Relaxed crystal structures

KAuO2 (Cmcm), relaxed in r2SCAN:
{"group": "Cmcm", "cell": {"a": 4.235, "b": 11.99, "c": 6.009}, "sites": [["K", "4c", 0, 0.2067, 0.25], ["Au", "4c", 0, 0.4973, 0.25], ["O", "8f", 0, 0.3889, 0.5054]]}

KAuO2 (Cmce), relaxed in r2SCAN:
{"group": "Cmce", "cell": {"a": 5.837, "b": 12.845, "c": 7.03}, "sites": [["K", "8f", 0, 0.1539, 0.1013], ["Au", "8f", 0, 0.091, 0.6358], ["O", "8d", 0.2747, 0, 0], ["O", "8e", 0.25, 0.3194, 0.25]]}

KAuO2 (I41/a), relaxed in r2SCAN:
{"group": "I4_1/a", "origin": 2, "cell": {"a": 7.696, "c": 8.687}, "sites": [["Au", "8c", 0, 0, 0], ["K", "8d", 0, 0, 0.5], ["O", "16f", 0.2072, 0.1549, 0.038]]}

KAuO2 (P4/mbm), relaxed in r2SCAN:
{"group": "P4/mbm", "cell": {"a": 6.517, "c": 3.028}, "sites": [["K", "2a", 0, 0, 0], ["Au", "2d", 0, 0.5, 0], ["O", "4h", 0.1444, 0.6444, 0.5]]}

KAuO2 (Cmce), relaxed in r2SCANh:
{"group": "Cmce", "cell": {"a": 5.817, "b": 12.806, "c": 7.016}, "sites": [["K", "8f", 0, 0.154, 0.1008], ["Au", "8f", 0, 0.0907, 0.6356], ["O", "8d", 0.2753, 0, 0], ["O", "8e", 0.25, 0.3201, 0.25]]}
